Relaxed point defects in Ni7Pt3 (Pmm2)

Each is one defect in a periodic cell, named by the atoms that it adds and removes. Nearby atoms may have rearranged, and its site needn't be the most stable one. Unless it was free, the lattice is the bulk crystal's, which may come from another functional.

One Pt vacancy (Ni77Pt32, net moment 72.5 μB), relaxed in r2SCAN:
109
Lattice="7.8927 -6.9848 0 2.6309 10.4773 0 2.6309 -3.4924 13.2564" pbc="T T T"
Ni 5.267 -3.487 0.002
Ni 2.627 0.006 0.001
Ni 7.889 -0.004 0
Ni 2.636 3.485 0
Ni 5.27 3.503 0.004
Ni 7.891 3.493 0.008
Ni 10.513 3.486 0.003
Ni 2.627 6.983 0.005
Ni 5.262 6.989 0.006
Ni 6.578 -5.238 1.219
Ni 9.205 -1.751 1.215
Ni 3.949 -1.744 1.219
Ni 6.576 -1.745 1.225
Ni 1.313 1.745 1.219
Ni 3.948 1.747 1.22
Ni 6.576 1.746 1.213
Ni 9.206 1.744 1.221
Ni 3.946 5.239 1.223
Ni 6.579 5.24 1.219
Ni 3.946 8.732 1.223
Ni 7.892 -6.985 2.406
Ni 5.263 -3.497 2.405
Ni 7.89 -3.492 2.406
Ni 2.633 -0.002 2.407
Ni 5.261 0.006 2.402
Ni 7.891 -0.001 2.401
Ni 2.631 3.492 2.404
Ni 5.261 3.492 2.406
Ni 7.895 3.493 2.407
Ni 2.63 6.983 2.402
Ni 5.263 6.987 2.403
Ni 6.575 -5.233 3.64
Ni 9.208 -5.238 3.622
Ni 3.941 -1.751 3.632
Ni 9.21 -1.752 3.632
Ni 6.583 -1.739 3.633
Ni 3.948 1.741 3.64
Ni 6.575 1.748 3.629
Ni 9.209 1.747 3.629
Ni 3.944 5.238 3.63
Ni 6.579 5.239 3.631
Ni 3.944 8.738 3.635
Ni 7.891 -6.979 4.834
Ni 5.264 -3.487 4.833
Ni 7.897 -3.494 4.835
Ni 2.625 0.002 4.836
Ni 5.259 -0.004 4.832
Ni 7.901 0.005 4.824
Ni 10.524 0 4.819
Ni 2.632 3.487 4.832
Ni 5.259 3.491 4.832
Ni 7.896 3.494 4.833
Ni 5.254 6.98 4.825
Pt 6.597 -5.236 6.235
Pt 9.209 -5.238 6.228
Pt 3.945 -1.758 6.204
Pt 9.212 -1.757 6.213
Pt 6.579 -1.733 6.204
Pt 3.927 1.742 6.235
Pt 6.568 1.747 6.206
Pt 9.204 1.734 6.2
Pt 6.587 5.238 6.206
Pt 3.951 5.251 6.2
Pt 3.943 8.74 6.215
Ni 7.93 -6.949 7.645
Ni 5.282 -3.491 7.625
Ni 10.488 -3.528 7.644
Ni 2.592 0.033 7.65
Ni 5.244 -0.001 7.626
Ni 7.893 -0.004 7.62
Ni 10.523 0 7.622
Ni 5.248 3.49 7.614
Ni 7.906 3.495 7.613
Ni 5.263 6.989 7.619
Ni 7.933 -3.526 7.651
Pt 9.198 -8.697 9.01
Pt 6.666 -5.241 9.006
Pt 3.942 -1.75 9.01
Pt 9.218 -1.781 9.011
Pt 6.582 -1.743 9.01
Pt 3.857 1.748 9.006
Pt 6.554 1.752 8.997
Pt 9.194 1.752 9.003
Pt 3.96 5.235 9.003
Pt 6.6 5.233 8.998
Pt 7.908 -6.952 10.667
Pt 10.503 -6.952 10.66
Pt 5.272 -3.498 10.687
Pt 7.913 -3.528 10.662
Pt 10.508 -3.527 10.666
Pt 5.252 0.004 10.687
Pt 7.892 0.006 10.693
Pt 10.524 0 10.694
Pt 5.256 3.488 10.689
Pt 7.899 3.497 10.69
Pt 5.263 6.979 10.694
Ni 9.209 -8.721 12.037
Ni 6.592 -5.237 12.038
Ni 9.209 -5.24 12.05
Ni 6.593 -1.753 12.042
Ni 9.207 -1.756 12.034
Ni 11.825 -1.755 12.045
Ni 3.933 -1.741 12.043
Ni 3.932 1.744 12.036
Ni 9.221 1.756 12.046
Ni 6.572 1.748 12.051
Ni 6.581 5.237 12.051
Ni 10.519 -6.985 13.254
Ni 7.895 -3.493 13.254

One Ni vacancy (Ni76Pt33, net moment 71.6 μB), relaxed in r2SCAN:
109
Lattice="7.8927 -6.9848 0 2.6309 10.4773 0 2.6309 -3.4924 13.2564" pbc="T T T"
Ni 5.263 -3.491 0.016
Ni 7.897 -3.501 0.013
Ni 2.639 0.004 0.006
Ni 5.264 -0.004 0.003
Ni 7.892 0.002 0.006
Ni 2.632 3.49 0.009
Ni 5.262 3.493 0.007
Ni 7.887 3.498 0.003
Ni 10.516 3.488 0.002
Ni 2.628 6.989 0.012
Ni 5.255 6.993 0.011
Ni 6.575 -5.239 1.223
Ni 3.949 -1.746 1.225
Ni 6.58 -1.748 1.228
Ni 9.208 -1.748 1.225
Ni 1.317 1.745 1.219
Ni 3.948 1.743 1.219
Ni 6.577 1.747 1.218
Ni 9.205 1.748 1.216
Ni 3.944 5.24 1.226
Ni 6.574 5.24 1.226
Ni 3.944 8.73 1.221
Ni 7.893 -6.986 2.397
Ni 5.264 -3.492 2.412
Ni 7.894 -3.498 2.413
Ni 2.632 -0.003 2.404
Ni 5.265 -0.003 2.404
Ni 7.894 0.001 2.405
Ni 2.632 3.49 2.407
Ni 5.259 3.492 2.404
Ni 7.89 3.498 2.404
Ni 2.628 6.988 2.413
Ni 5.259 6.986 2.408
Ni 6.583 -5.243 3.631
Ni 9.206 -5.248 3.63
Ni 3.956 -1.759 3.639
Ni 6.594 -1.736 3.639
Ni 9.209 -1.746 3.635
Ni 3.946 1.742 3.629
Ni 6.577 1.75 3.629
Ni 9.208 1.756 3.628
Ni 3.929 5.229 3.638
Ni 6.566 5.254 3.639
Ni 3.94 8.737 3.63
Ni 7.892 -6.985 4.824
Ni 5.283 -3.504 4.835
Ni 7.897 -3.505 4.835
Ni 2.626 -0.005 4.825
Ni 5.262 -0.003 4.824
Ni 7.909 0.015 4.835
Ni 10.519 0.012 4.835
Ni 2.615 3.477 4.836
Ni 5.261 3.495 4.824
Ni 7.897 3.498 4.825
Ni 5.239 6.997 4.833
Pt 6.589 -5.27 6.215
Pt 9.197 -5.275 6.215
Pt 3.95 -1.75 6.204
Pt 6.584 -1.745 6.205
Pt 9.209 -1.746 6.21
Pt 3.945 1.742 6.199
Pt 6.58 1.75 6.199
Pt 9.221 1.781 6.214
Pt 3.94 5.238 6.205
Pt 6.574 5.242 6.204
Pt 3.936 8.761 6.214
Ni 5.273 -3.501 7.614
Ni 7.894 -3.514 7.61
Ni 10.509 -3.508 7.616
Ni 2.635 -0.005 7.597
Ni 5.276 0 7.605
Ni 7.909 0.015 7.616
Ni 10.523 0.022 7.61
Ni 5.248 3.492 7.605
Ni 7.89 3.497 7.596
Ni 5.251 6.994 7.613
Pt 9.197 -8.684 8.967
Pt 6.589 -5.285 8.967
Pt 9.195 -5.295 8.965
Pt 3.948 -1.743 8.996
Pt 6.582 -1.748 9.004
Pt 9.208 -1.747 9.005
Pt 3.944 1.739 8.995
Pt 6.58 1.754 8.994
Pt 9.221 1.802 8.966
Pt 3.942 5.24 9.004
Pt 6.576 5.235 8.996
Pt 7.893 -6.985 10.682
Pt 10.52 -6.99 10.692
Pt 5.267 -3.501 10.687
Pt 7.895 -3.522 10.675
Pt 10.521 -3.508 10.688
Pt 5.262 0.003 10.692
Pt 7.896 0.014 10.687
Pt 10.522 0.029 10.675
Pt 5.262 3.488 10.691
Pt 7.897 3.497 10.694
Pt 5.257 6.992 10.687
Ni 3.958 -1.757 12.044
Ni 11.818 -1.751 12.038
Ni 6.598 -1.742 12.04
Ni 9.208 -1.746 12.041
Ni 6.566 5.249 12.045
Ni 9.203 -8.728 12.056
Ni 6.583 -5.242 12.057
Ni 9.213 -5.246 12.059
Ni 3.946 1.743 12.056
Ni 6.577 1.75 12.056
Ni 9.205 1.754 12.058
